Relaxed structures from a DFT study of the etch step (*O)3Zr(OH) + HF(g) → (*O)3ZrF + H2O(g) (HF replacing OH; Zr in place of the reacting Si atom) on α-cristobalite SiO2(101) with 4.9 single silanols per nm²

They can include metastable forms, forms that only their symmetry keeps from distorting, and reference structures, such as a clean host or a free molecule. Many lattices were held, and may come from another functional. Learned potentials proposed many of the starting structures, and made any amorphous part.

A slab (1 F, 17 H, 64 O, 31 Si and 1 Zr atoms), relaxed in r2SCAN+rVV10 with the first 40 atoms held:
114
Lattice="12.8567 0 0 -2.0524 12.6918 0 0 0 25" pbc="T T F"
H 7.08 2.814 6
H 3.353 5.987 6
H -0.375 9.16 6
H 8.755 12.333 6
H 1.73 0.184 6.474
H 10.859 3.357 6.474
H 7.132 6.53 6.474
H 3.405 9.703 6.474
O 5.86 1.102 7.332
O 2.133 4.275 7.332
O 11.262 7.448 7.332
O 7.535 10.621 7.332
Si 6.589 2.542 7.355
Si 2.862 5.715 7.355
Si -0.866 8.888 7.355
Si 8.264 12.061 7.355
Si 2.254 0.295 7.843
O 9.267 0.518 7.774
Si 11.383 3.467 7.843
O 5.539 3.691 7.774
Si 7.656 6.64 7.843
O 1.812 6.864 7.774
Si 3.929 9.813 7.843
O 10.941 10.037 7.774
O 0 2.816 7.898
O 9.129 5.989 7.898
O 5.402 9.162 7.898
O 1.675 12.335 7.898
Si 5.232 0.017 8.345
O 2.383 1.84 8.29
Si 1.505 3.19 8.345
O 11.512 5.013 8.29
Si 10.634 6.363 8.345
O 7.785 8.186 8.29
Si 6.907 9.536 8.345
O 4.058 11.358 8.29
O 7.806 2.577 8.414
O 4.078 5.75 8.414
O 0.351 8.923 8.414
O 9.481 12.096 8.414
Si 5.38 4.89 8.845
Si 10.776 11.238 8.85
Si 9.107 1.718 8.858
O 10.408 2.677 8.862
O 6.678 5.85 8.866
Si 1.654 8.065 8.85
O 2.953 9.024 8.868
O -0.773 12.188 8.867
O 5.221 0.626 9.842
O 1.545 3.872 9.806
O 10.692 7.019 9.815
O 6.866 10.179 9.831
O 5.2 4.269 10.324
O 1.487 7.476 10.349
O 10.54 10.662 10.342
O 8.945 1.158 10.365
Si 4.43 0.458 11.238
O 0.189 2.161 11.221
Si 0.886 3.62 11.249
O 9.137 5.417 11.186
Si 9.986 6.793 11.239
O 5.514 8.435 11.236
O 1.607 11.716 11.244
Si 6.192 9.925 11.283
O 3.385 1.691 11.421
O 8.999 8.028 11.543
O -0.179 4.792 11.57
O 5.141 11.023 11.767
Si 9.502 1.435 11.869
Si 5.698 4.433 11.853
Si 1.932 7.696 11.889
Si 11.034 10.847 11.87
O 10.968 0.789 12.067
O 9.664 3.029 12.135
O 7.186 3.854 12.089
O -0.384 10.137 12.069
O 5.779 5.999 12.238
O 3.407 7.102 12.192
O -1.607 12.403 12.248
Si 12.511 1.12 12.349
Si 8.717 4.321 12.309
Si 4.983 7.388 12.342
O 2.022 9.267 12.261
Si 1.136 10.618 12.33
O 2.034 3.709 12.393
O 11.123 6.767 12.394
O 7.393 9.946 12.388
O 5.427 0.562 12.494
Si 3.307 2.741 12.663
Si -0.403 5.905 12.729
Si 8.718 9.101 12.72
O 4.652 3.632 12.788
O 0.866 6.91 12.823
O 8.511 0.77 12.936
O 9.975 10.114 12.856
Zr 4.905 12.341 13.291
O -0.111 1.794 13.816
O 8.916 4.996 13.784
O 5.316 7.995 13.844
O 1.343 11.337 13.786
H 0.808 1.764 14.129
O 2.945 1.975 14.056
H 9.81 4.919 14.148
O -0.73 5.173 14.147
H 6.264 7.949 14.075
O 8.358 8.302 14.104
H 8.776 7.44 14.235
H 4.931 9.484 14.239
H 3.503 1.223 14.292
H -0.363 4.29 14.28
O 4.765 10.447 14.453
H 1.101 10.827 14.563
F 6.615 0.134 15.165
H 4.651 10.583 15.399

A slab (1 F, 17 H, 64 O, 31 Si and 1 Zr atoms), relaxed in r2SCAN+rVV10 with the first 40 atoms held:
114
Lattice="12.8567 0 0 -2.0524 12.6918 0 0 0 25" pbc="T T F"
H 7.08 2.814 6
H 3.353 5.987 6
H -0.375 9.16 6
H 8.755 12.333 6
H 1.73 0.184 6.474
H 10.859 3.357 6.474
H 7.132 6.53 6.474
H 3.405 9.703 6.474
O 5.86 1.102 7.332
O 2.133 4.275 7.332
O 11.262 7.448 7.332
O 7.535 10.621 7.332
Si 6.589 2.542 7.355
Si 2.862 5.715 7.355
Si -0.866 8.888 7.355
Si 8.264 12.061 7.355
Si 2.254 0.295 7.843
O 9.267 0.518 7.774
Si 11.383 3.467 7.843
O 5.539 3.691 7.774
Si 7.656 6.64 7.843
O 1.812 6.864 7.774
Si 3.929 9.813 7.843
O 10.941 10.037 7.774
O 0 2.816 7.898
O 9.129 5.989 7.898
O 5.402 9.162 7.898
O 1.675 12.335 7.898
Si 5.232 0.017 8.345
O 2.383 1.84 8.29
Si 1.505 3.19 8.345
O 11.512 5.013 8.29
Si 10.634 6.363 8.345
O 7.785 8.186 8.29
Si 6.907 9.536 8.345
O 4.058 11.358 8.29
O 7.806 2.577 8.414
O 4.078 5.75 8.414
O 0.351 8.923 8.414
O 9.481 12.096 8.414
Si 1.648 8.064 8.847
Si 9.108 1.72 8.852
O 10.409 2.677 8.863
Si 5.379 4.892 8.855
O 6.68 5.848 8.864
O 2.954 9.018 8.869
Si 10.779 11.238 8.853
O -0.774 12.192 8.864
O 5.236 0.62 9.846
O 1.55 3.879 9.802
O 10.673 7.023 9.815
O 6.887 10.146 9.844
O 1.427 7.463 10.329
O 10.565 10.671 10.349
O 8.944 1.152 10.359
O 5.204 4.311 10.354
Si 4.426 0.44 11.231
O 0.18 2.183 11.21
Si 0.891 3.634 11.247
O 9.099 5.464 11.211
Si 9.976 6.823 11.248
O 1.614 11.701 11.231
O 5.592 8.339 11.264
Si 6.241 9.826 11.288
O 3.382 1.667 11.414
O -0.171 4.806 11.57
O 9.018 8.078 11.569
O 5.127 10.91 11.723
Si 9.522 1.471 11.846
Si 5.684 4.435 11.898
Si 1.915 7.676 11.855
Si 11.07 10.877 11.876
O 10.972 0.807 12.065
O 9.666 3.061 12.088
O 7.181 3.863 12.113
O 3.385 7.042 12.064
O -0.356 10.169 12.093
O 2.049 9.244 12.213
O -1.581 12.441 12.228
Si 12.519 1.143 12.345
Si 8.71 4.343 12.32
O 2.044 3.704 12.388
O 5.734 5.974 12.383
O 11.122 6.776 12.391
Si 4.927 7.367 12.383
O 7.4 9.96 12.42
Si 1.18 10.605 12.356
O 5.449 0.547 12.483
Si 3.293 2.708 12.663
Si -0.408 5.914 12.731
O 4.652 3.573 12.8
O 0.866 6.91 12.825
Si 8.755 9.142 12.762
O 8.512 0.809 12.914
O 9.988 10.182 12.86
Zr 4.97 12.282 13.098
O -0.119 1.818 13.811
O 8.938 4.961 13.81
O 1.466 11.259 13.807
O 5.004 8.085 13.85
O 2.906 1.907 14.031
H 0.793 1.776 14.141
H 9.849 4.921 14.138
O -0.759 5.178 14.141
H 3.303 1.037 14.172
H 5.883 8.174 14.242
O 8.439 8.382 14.162
H -0.356 4.317 14.308
H 8.864 7.534 14.334
H 1.921 10.648 14.45
H 3.441 9.013 14.849
F 4.844 11.666 14.934
O 2.952 9.679 15.358
H 3.64 10.311 15.61

A slab (1 F, 17 H, 64 O, 31 Si and 1 Zr atoms), relaxed in r2SCAN+rVV10 with the first 40 atoms held:
114
Lattice="12.8567 0 0 -2.0524 12.6918 0 0 0 25" pbc="T T F"
H 7.08 2.814 6
H 3.353 5.987 6
H -0.375 9.16 6
H 8.755 12.333 6
H 1.73 0.184 6.474
H 10.859 3.357 6.474
H 7.132 6.53 6.474
H 3.405 9.703 6.474
O 5.86 1.102 7.332
O 2.133 4.275 7.332
O 11.262 7.448 7.332
O 7.535 10.621 7.332
Si 6.589 2.542 7.355
Si 2.862 5.715 7.355
Si -0.866 8.888 7.355
Si 8.264 12.061 7.355
Si 2.254 0.295 7.843
O 9.267 0.518 7.774
Si 11.383 3.467 7.843
O 5.539 3.691 7.774
Si 7.656 6.64 7.843
O 1.812 6.864 7.774
Si 3.929 9.813 7.843
O 10.941 10.037 7.774
O 0 2.816 7.898
O 9.129 5.989 7.898
O 5.402 9.162 7.898
O 1.675 12.335 7.898
Si 5.232 0.017 8.345
O 2.383 1.84 8.29
Si 1.505 3.19 8.345
O 11.512 5.013 8.29
Si 10.634 6.363 8.345
O 7.785 8.186 8.29
Si 6.907 9.536 8.345
O 4.058 11.358 8.29
O 7.806 2.577 8.414
O 4.078 5.75 8.414
O 0.351 8.923 8.414
O 9.481 12.096 8.414
Si 10.774 11.238 8.849
Si 9.107 1.718 8.859
O 10.408 2.676 8.865
Si 5.378 4.891 8.856
O 6.681 5.846 8.865
Si 1.652 8.068 8.857
O 2.958 9.02 8.865
O -0.775 12.188 8.865
O 5.231 0.611 9.85
O 1.541 3.876 9.804
O 10.656 7.02 9.818
O 6.943 10.143 9.834
O 10.511 10.666 10.335
O 8.93 1.158 10.369
O 5.192 4.314 10.356
O 1.47 7.532 10.373
Si 4.403 0.412 11.223
O 0.159 2.189 11.217
O 9.107 5.435 11.221
O 5.584 8.318 11.207
Si 6.23 9.804 11.231
O 1.562 11.685 11.184
Si 0.88 3.637 11.251
Si 9.959 6.811 11.253
O 3.379 1.653 11.413
O 5.093 10.903 11.544
O -0.168 4.823 11.576
O 8.978 8.053 11.577
Si 9.487 1.438 11.876
Si 5.655 4.434 11.905
Si 1.906 7.752 11.92
Si 11.009 10.869 11.859
O -0.423 10.139 12.043
O 10.953 0.802 12.07
O 7.154 3.875 12.126
O 9.615 3.027 12.152
O 3.385 7.162 12.186
O -1.614 12.429 12.212
Si 12.5 1.14 12.345
Si 8.687 4.335 12.341
O 1.988 9.317 12.336
O 2.036 3.694 12.388
O 5.691 5.973 12.392
O 11.109 6.786 12.392
Si 4.957 7.403 12.401
O 7.341 9.957 12.41
Si 1.077 10.657 12.351
O 5.418 0.453 12.487
Si 3.276 2.686 12.667
Si -0.415 5.933 12.735
O 4.63 3.561 12.804
O 0.848 6.939 12.838
Si 8.699 9.135 12.75
O 8.5 0.717 12.928
O 9.927 10.178 12.85
Zr 4.953 12.151 13.009
O 1.184 11.478 13.741
O -0.128 1.8 13.815
O 8.909 4.986 13.82
O 5.24 8.161 13.828
O 2.89 1.864 14.019
H 3.157 0.931 14.063
H 0.789 1.769 14.135
O -0.767 5.197 14.145
H 6.158 8.097 14.141
O 8.351 8.375 14.15
H 9.816 4.937 14.157
H -0.352 4.345 14.323
H 8.793 7.538 14.334
H 4.886 9.989 14.472
O 4.681 10.938 14.594
H 1.574 11.094 14.558
H 3.439 10.852 15.411
F 2.554 10.771 15.834

A slab (1 F, 17 H, 64 O, 31 Si and 1 Zr atoms), relaxed in r2SCAN+rVV10 with the first 40 atoms held:
114
Lattice="12.8567 0 0 -2.0524 12.6918 0 0 0 25" pbc="T T F"
H 7.08 2.814 6
H 3.353 5.987 6
H -0.375 9.16 6
H 8.755 12.333 6
H 1.73 0.184 6.474
H 10.859 3.357 6.474
H 7.132 6.53 6.474
H 3.405 9.703 6.474
O 5.86 1.102 7.332
O 2.133 4.275 7.332
O 11.262 7.448 7.332
O 7.535 10.621 7.332
Si 6.589 2.542 7.355
Si 2.862 5.715 7.355
Si -0.866 8.888 7.355
Si 8.264 12.061 7.355
Si 2.254 0.295 7.843
O 9.267 0.518 7.774
Si 11.383 3.467 7.843
O 5.539 3.691 7.774
Si 7.656 6.64 7.843
O 1.812 6.864 7.774
Si 3.929 9.813 7.843
O 10.941 10.037 7.774
O 0 2.816 7.898
O 9.129 5.989 7.898
O 5.402 9.162 7.898
O 1.675 12.335 7.898
Si 5.232 0.017 8.345
O 2.383 1.84 8.29
Si 1.505 3.19 8.345
O 11.512 5.013 8.29
Si 10.634 6.363 8.345
O 7.785 8.186 8.29
Si 6.907 9.536 8.345
O 4.058 11.358 8.29
O 7.806 2.577 8.414
O 4.078 5.75 8.414
O 0.351 8.923 8.414
O 9.481 12.096 8.414
Si 1.648 8.063 8.846
Si 10.78 11.239 8.848
Si 9.108 1.72 8.852
O 10.409 2.676 8.864
Si 5.378 4.892 8.855
O 6.681 5.846 8.864
O 2.953 9.019 8.869
O -0.772 12.192 8.864
O 5.242 0.617 9.848
O 1.565 3.887 9.797
O 10.647 7.02 9.821
O 6.903 10.135 9.847
O 5.19 4.305 10.349
O 1.419 7.465 10.327
O 10.573 10.67 10.343
O 8.948 1.145 10.358
Si 4.446 0.425 11.239
O 0.204 2.183 11.191
Si 0.91 3.637 11.242
O 1.643 11.68 11.235
O 9.118 5.463 11.263
Si 9.986 6.828 11.279
O 5.618 8.306 11.263
Si 6.267 9.789 11.29
O 3.396 1.64 11.441
O -0.156 4.798 11.573
O 9.033 8.079 11.63
O 5.137 10.877 11.696
Si 9.55 1.461 11.836
Si 1.934 7.65 11.847
Si 5.694 4.42 11.886
Si 11.093 10.885 11.86
O 11.003 0.798 12.038
O 3.403 7.007 12.015
O 9.677 3.047 12.091
O 7.185 3.821 12.062
O -0.339 10.154 12.07
O 2.073 9.22 12.221
O -1.532 12.45 12.201
Si 12.549 1.14 12.322
Si 8.701 4.318 12.333
Si 1.196 10.574 12.336
O 2.063 3.697 12.382
O 5.755 5.953 12.38
O 11.16 6.777 12.389
Si 4.939 7.343 12.387
O 7.416 9.949 12.425
O 5.478 0.511 12.488
Si 3.309 2.703 12.671
Si -0.385 5.904 12.74
O 4.672 3.557 12.801
O 0.897 6.893 12.83
Si 8.793 9.174 12.806
O 8.557 0.77 12.913
O 10.012 10.231 12.859
Zr 5.015 12.247 13.059
O -0.102 1.813 13.792
O 5.115 8.031 13.841
O 1.46 11.243 13.799
O 8.826 4.869 13.852
O 2.915 1.92 14.05
H 0.811 1.787 14.123
H 3.321 1.056 14.198
H 9.714 5.07 14.177
O -0.711 5.165 14.151
H -0.395 4.26 14.262
H 4.36 8.424 14.305
O 8.688 8.518 14.278
H 7.934 7.948 14.457
H 1.818 10.636 14.466
O 4.831 11.477 14.929
H 3.915 10.385 15.144
F 3.263 9.632 15.177
H 5.459 11.52 15.656

A slab (1 F, 17 H, 64 O, 31 Si and 1 Zr atoms), relaxed in r2SCAN+rVV10 with the first 40 atoms held:
114
Lattice="12.8567 0 0 -2.0524 12.6918 0 0 0 25" pbc="T T F"
H 7.08 2.814 6
H 3.353 5.987 6
H -0.375 9.16 6
H 8.755 12.333 6
H 1.73 0.184 6.474
H 10.859 3.357 6.474
H 7.132 6.53 6.474
H 3.405 9.703 6.474
O 5.86 1.102 7.332
O 2.133 4.275 7.332
O 11.262 7.448 7.332
O 7.535 10.621 7.332
Si 6.589 2.542 7.355
Si 2.862 5.715 7.355
Si -0.866 8.888 7.355
Si 8.264 12.061 7.355
Si 2.254 0.295 7.843
O 9.267 0.518 7.774
Si 11.383 3.467 7.843
O 5.539 3.691 7.774
Si 7.656 6.64 7.843
O 1.812 6.864 7.774
Si 3.929 9.813 7.843
O 10.941 10.037 7.774
O 0 2.816 7.898
O 9.129 5.989 7.898
O 5.402 9.162 7.898
O 1.675 12.335 7.898
Si 5.232 0.017 8.345
O 2.383 1.84 8.29
Si 1.505 3.19 8.345
O 11.512 5.013 8.29
Si 10.634 6.363 8.345
O 7.785 8.186 8.29
Si 6.907 9.536 8.345
O 4.058 11.358 8.29
O 7.806 2.577 8.414
O 4.078 5.75 8.414
O 0.351 8.923 8.414
O 9.481 12.096 8.414
Si 10.778 11.239 8.848
Si 9.107 1.719 8.859
O 10.41 2.675 8.864
Si 5.377 4.892 8.857
O 6.68 5.847 8.866
Si 1.646 8.066 8.85
O 2.958 9.014 8.869
O -0.773 12.19 8.864
O 1.562 3.883 9.799
O 10.655 7.026 9.816
O 5.239 0.606 9.852
O 6.947 10.105 9.853
O 1.407 7.51 10.347
O 10.538 10.672 10.337
O 8.934 1.169 10.373
O 5.188 4.321 10.359
Si 4.428 0.389 11.233
O 0.19 2.173 11.182
Si 0.901 3.623 11.24
O 9.105 5.442 11.21
O 1.623 11.645 11.202
Si 9.969 6.812 11.256
O 5.587 8.324 11.293
Si 6.278 9.791 11.282
O 3.379 1.609 11.426
O -0.162 4.789 11.569
O 9 8.053 11.605
O 5.16 10.915 11.59
Si 9.513 1.459 11.869
Si 5.655 4.419 11.907
Si 1.889 7.686 11.88
Si 11.048 10.879 11.858
O 10.978 0.813 12.045
O 3.358 7.033 12.041
O -0.387 10.139 12.042
O 7.16 3.868 12.108
O 9.636 3.048 12.15
O -1.572 12.441 12.208
Si 12.525 1.141 12.322
Si 8.688 4.344 12.331
O 2.016 9.243 12.314
O 2.054 3.672 12.381
O 5.669 5.948 12.436
O 11.126 6.754 12.383
Si 4.896 7.359 12.391
Si 1.13 10.602 12.352
O 5.445 0.461 12.494
O 7.387 9.916 12.46
Si 3.285 2.657 12.667
Si -0.413 5.889 12.735
O 4.647 3.521 12.8
O 0.856 6.89 12.839
Si 8.773 9.127 12.804
O 9.961 10.22 12.848
O 8.535 0.749 12.936
Zr 4.995 12.186 13.028
O -0.115 1.829 13.784
O 8.869 5.004 13.81
O 5.041 8.139 13.826
O 1.283 11.386 13.762
O 2.896 1.855 14.032
H 3.188 0.933 14.102
H 0.795 1.786 14.121
O -0.756 5.136 14.137
H -0.431 4.233 14.245
H 9.775 5.016 14.155
O 8.675 8.404 14.243
H 8.528 7.452 14.266
H 4.679 7.69 14.597
H 5.187 10.114 14.568
H 1.651 10.937 14.552
O 4.816 11.01 14.657
H 3.552 10.702 15.392
F 2.686 10.448 15.78

A slab (1 F, 17 H, 64 O, 31 Si and 1 Zr atoms), relaxed in r2SCAN+rVV10 with the first 40 atoms held:
114
Lattice="12.8567 0 0 -2.0524 12.6918 0 0 0 25" pbc="T T F"
H 7.08 2.814 6
H 3.353 5.987 6
H -0.375 9.16 6
H 8.755 12.333 6
H 1.73 0.184 6.474
H 10.859 3.357 6.474
H 7.132 6.53 6.474
H 3.405 9.703 6.474
O 5.86 1.102 7.332
O 2.133 4.275 7.332
O 11.262 7.448 7.332
O 7.535 10.621 7.332
Si 6.589 2.542 7.355
Si 2.862 5.715 7.355
Si -0.866 8.888 7.355
Si 8.264 12.061 7.355
Si 2.254 0.295 7.843
O 9.267 0.518 7.774
Si 11.383 3.467 7.843
O 5.539 3.691 7.774
Si 7.656 6.64 7.843
O 1.812 6.864 7.774
Si 3.929 9.813 7.843
O 10.941 10.037 7.774
O 0 2.816 7.898
O 9.129 5.989 7.898
O 5.402 9.162 7.898
O 1.675 12.335 7.898
Si 5.232 0.017 8.345
O 2.383 1.84 8.29
Si 1.505 3.19 8.345
O 11.512 5.013 8.29
Si 10.634 6.363 8.345
O 7.785 8.186 8.29
Si 6.907 9.536 8.345
O 4.058 11.358 8.29
O 7.806 2.577 8.414
O 4.078 5.75 8.414
O 0.351 8.923 8.414
O 9.481 12.096 8.414
Si 5.38 4.89 8.845
Si 10.776 11.238 8.849
Si 9.108 1.718 8.858
O 10.408 2.678 8.862
O 6.678 5.85 8.866
Si 1.654 8.066 8.85
O 2.953 9.024 8.868
O -0.773 12.188 8.867
O 5.223 0.626 9.842
O 1.544 3.872 9.806
O 10.689 7.02 9.815
O 6.865 10.178 9.831
O 5.2 4.267 10.324
O 10.538 10.66 10.34
O 8.947 1.156 10.364
O 1.487 7.48 10.351
Si 4.43 0.458 11.236
O 0.186 2.162 11.221
Si 0.885 3.62 11.249
O 9.135 5.418 11.187
Si 9.983 6.794 11.239
O 5.517 8.434 11.239
O 1.605 11.716 11.239
Si 6.192 9.926 11.284
O 3.383 1.69 11.415
O 8.996 8.029 11.545
O -0.179 4.794 11.571
O 5.139 11.022 11.767
Si 9.502 1.435 11.868
Si 5.696 4.43 11.854
Si 1.932 7.697 11.892
Si 11.034 10.847 11.868
O 10.967 0.788 12.071
O 9.663 3.029 12.129
O 7.185 3.854 12.092
O -0.384 10.137 12.065
O 5.775 5.996 12.239
O 3.407 7.104 12.194
O -1.607 12.403 12.242
Si 12.511 1.12 12.349
Si 8.716 4.32 12.309
Si 4.983 7.387 12.344
O 2.021 9.269 12.269
Si 1.135 10.62 12.328
O 2.034 3.708 12.393
O 11.122 6.768 12.392
O 7.393 9.951 12.388
O 5.423 0.562 12.495
Si 3.305 2.737 12.66
Si -0.405 5.907 12.728
Si 8.717 9.104 12.721
O 4.65 3.628 12.787
O 0.865 6.91 12.824
O 8.508 0.772 12.934
O 9.975 10.115 12.855
Zr 4.904 12.342 13.29
O -0.106 1.789 13.817
O 8.92 4.992 13.785
O 5.317 7.994 13.847
O 1.338 11.346 13.781
O 2.941 1.961 14.048
H 0.815 1.761 14.125
H 9.817 4.919 14.142
O -0.738 5.177 14.147
H 6.265 7.949 14.076
O 8.356 8.309 14.107
H 8.78 7.452 14.246
H 4.932 9.485 14.243
H 3.473 1.183 14.257
H -0.354 4.304 14.294
O 4.762 10.448 14.455
H 1.134 10.823 14.561
F 6.617 0.134 15.163
H 4.668 10.587 15.403

A slab (1 F, 15 H, 63 O, 31 Si and 1 Zr atoms), relaxed in r2SCAN+rVV10 with the first 40 atoms held:
111
Lattice="12.8567 0 0 -2.0524 12.6918 0 0 0 25" pbc="T T F"
H 7.08 2.814 6
H 3.353 5.987 6
H -0.375 9.16 6
H 8.755 12.333 6
H 1.73 0.184 6.474
H 10.859 3.357 6.474
H 7.132 6.53 6.474
H 3.405 9.703 6.474
O 5.86 1.102 7.332
O 2.133 4.275 7.332
O 11.262 7.448 7.332
O 7.535 10.621 7.332
Si 6.589 2.542 7.355
Si 2.862 5.715 7.355
Si -0.866 8.888 7.355
Si 8.264 12.061 7.355
Si 2.254 0.295 7.843
O 9.267 0.518 7.774
Si 11.383 3.467 7.843
O 5.539 3.691 7.774
Si 7.656 6.64 7.843
O 1.812 6.864 7.774
Si 3.929 9.813 7.843
O 10.941 10.037 7.774
O 0 2.816 7.898
O 9.129 5.989 7.898
O 5.402 9.162 7.898
O 1.675 12.335 7.898
Si 5.232 0.017 8.345
O 2.383 1.84 8.29
Si 1.505 3.19 8.345
O 11.512 5.013 8.29
Si 10.634 6.363 8.345
O 7.785 8.186 8.29
Si 6.907 9.536 8.345
O 4.058 11.358 8.29
O 7.806 2.577 8.414
O 4.078 5.75 8.414
O 0.351 8.923 8.414
O 9.481 12.096 8.414
Si 1.65 8.065 8.85
Si 9.108 1.719 8.857
O 10.409 2.676 8.863
Si 5.379 4.892 8.853
O 6.681 5.847 8.864
O 2.954 9.02 8.869
Si 10.777 11.238 8.85
O -0.772 12.189 8.866
O 5.232 0.615 9.848
O 1.55 3.876 9.803
O 10.681 7.025 9.813
O 6.896 10.149 9.841
O 5.198 4.302 10.348
O 1.437 7.486 10.343
O 10.546 10.67 10.344
O 8.942 1.164 10.368
Si 4.429 0.436 11.236
O 0.19 2.166 11.21
Si 0.891 3.624 11.246
O 9.122 5.436 11.191
Si 9.981 6.807 11.242
O 5.593 8.323 11.23
O 1.611 11.694 11.234
Si 6.237 9.81 11.277
O 3.38 1.658 11.421
O -0.177 4.79 11.57
O 9.007 8.048 11.564
O 5.12 10.894 11.7
Si 9.509 1.46 11.866
Si 5.682 4.435 11.889
Si 1.922 7.678 11.875
Si 11.039 10.864 11.872
O 10.967 0.806 12.071
O 9.656 3.049 12.137
O 7.179 3.861 12.1
O 3.395 7.063 12.08
O -0.383 10.147 12.075
O -1.598 12.423 12.241
Si 12.515 1.135 12.347
Si 8.706 4.342 12.317
O 2.019 9.248 12.267
Si 1.143 10.601 12.332
O 2.044 3.701 12.385
O 5.736 5.971 12.367
O 11.127 6.768 12.386
Si 4.946 7.378 12.388
O 7.392 9.936 12.416
O 5.44 0.522 12.495
Si 3.295 2.709 12.662
Si -0.407 5.901 12.73
O 4.655 3.571 12.795
O 0.868 6.896 12.826
Si 8.74 9.108 12.759
O 8.508 0.778 12.926
O 9.969 10.158 12.859
Zr 4.962 12.239 13.103
O -0.114 1.818 13.809
O 8.915 5.012 13.791
O 5.066 8.103 13.831
O 1.375 11.339 13.775
O 2.907 1.915 14.035
H 0.804 1.791 14.126
H 9.817 4.957 14.141
O -0.754 5.164 14.14
H 3.315 1.049 14.168
H 8.737 7.416 14.234
H 5.946 8.206 14.215
O 8.453 8.335 14.159
H -0.387 4.283 14.282
H 1.39 10.785 14.561
F 4.753 11.589 14.894

A slab (1 F, 15 H, 63 O, 31 Si and 1 Zr atoms), relaxed in r2SCAN+rVV10 with the first 40 atoms held:
111
Lattice="12.8567 0 0 -2.0524 12.6918 0 0 0 25" pbc="T T F"
H 7.08 2.814 6
H 3.353 5.987 6
H -0.375 9.16 6
H 8.755 12.333 6
H 1.73 0.184 6.474
H 10.859 3.357 6.474
H 7.132 6.53 6.474
H 3.405 9.703 6.474
O 5.86 1.102 7.332
O 2.133 4.275 7.332
O 11.262 7.448 7.332
O 7.535 10.621 7.332
Si 6.589 2.542 7.355
Si 2.862 5.715 7.355
Si -0.866 8.888 7.355
Si 8.264 12.061 7.355
Si 2.254 0.295 7.843
O 9.267 0.518 7.774
Si 11.383 3.467 7.843
O 5.539 3.691 7.774
Si 7.656 6.64 7.843
O 1.812 6.864 7.774
Si 3.929 9.813 7.843
O 10.941 10.037 7.774
O 0 2.816 7.898
O 9.129 5.989 7.898
O 5.402 9.162 7.898
O 1.675 12.335 7.898
Si 5.232 0.017 8.345
O 2.383 1.84 8.29
Si 1.505 3.19 8.345
O 11.512 5.013 8.29
Si 10.634 6.363 8.345
O 7.785 8.186 8.29
Si 6.907 9.536 8.345
O 4.058 11.358 8.29
O 7.806 2.577 8.414
O 4.078 5.75 8.414
O 0.351 8.923 8.414
O 9.481 12.096 8.414
Si 1.647 8.065 8.847
Si 10.778 11.239 8.847
Si 9.108 1.719 8.858
O 10.41 2.675 8.863
Si 5.378 4.893 8.854
O 6.681 5.846 8.865
O 2.954 9.016 8.87
O -0.772 12.19 8.866
O 5.244 0.616 9.847
O 1.568 3.878 9.801
O 10.676 7.021 9.816
O 6.903 10.126 9.852
O 1.403 7.486 10.335
O 10.554 10.67 10.339
O 8.941 1.164 10.369
O 5.188 4.314 10.353
Si 4.461 0.404 11.241
O 0.207 2.152 11.181
Si 0.91 3.607 11.24
O 9.139 5.42 11.201
O 1.67 11.648 11.224
Si 9.996 6.794 11.256
O 5.609 8.299 11.251
Si 6.276 9.779 11.303
O 3.388 1.603 11.439
O -0.161 4.765 11.571
O 9.026 8.03 11.6
O 5.156 10.859 11.731
Si 9.52 1.446 11.865
Si 5.676 4.414 11.895
Si 1.916 7.646 11.858
Si 11.066 10.869 11.859
O 10.985 0.798 12.046
O 3.386 7 11.996
O -0.359 10.14 12.046
O 7.178 3.85 12.078
O 9.656 3.034 12.151
O -1.562 12.428 12.225
Si 12.532 1.129 12.323
Si 8.703 4.327 12.319
O 2.033 9.207 12.284
Si 1.169 10.571 12.323
O 2.061 3.667 12.382
O 5.703 5.938 12.428
O 11.153 6.741 12.385
Si 4.921 7.348 12.365
O 7.43 9.891 12.437
O 5.477 0.493 12.495
Si 3.303 2.666 12.667
Si -0.392 5.868 12.736
O 4.665 3.525 12.795
O 0.888 6.86 12.833
Si 8.801 9.103 12.799
O 8.536 0.75 12.932
O 10 10.189 12.855
Zr 4.992 12.21 13.125
O -0.108 1.825 13.783
O 8.86 4.989 13.8
O 5.061 8.162 13.763
O 1.384 11.323 13.763
O 2.915 1.886 14.048
H 0.806 1.79 14.112
O -0.722 5.123 14.145
H 3.301 1.007 14.168
H -0.426 4.208 14.237
H 9.76 5.019 14.154
O 8.731 8.377 14.239
H 8.475 7.448 14.26
H 4.851 7.735 14.595
H 1.299 10.79 14.558
F 4.748 11.594 14.926
